Relaxed structures: bilayer CrOCl

The layers stand free in vacuum.

One layer alone (2 Cl, 2 Cr and 2 O atoms), relaxed in r2SCAN+rVV10:
6
Lattice="3.181 0 0 0 3.8496 0 0 0 27" pbc="T T F"
Cl 0 1.925 14.827
Cr 1.59 1.925 16.519
O 1.59 0 16.946
O 0 1.925 17.774
Cr 0 0 18.2
Cl 1.59 0 19.892
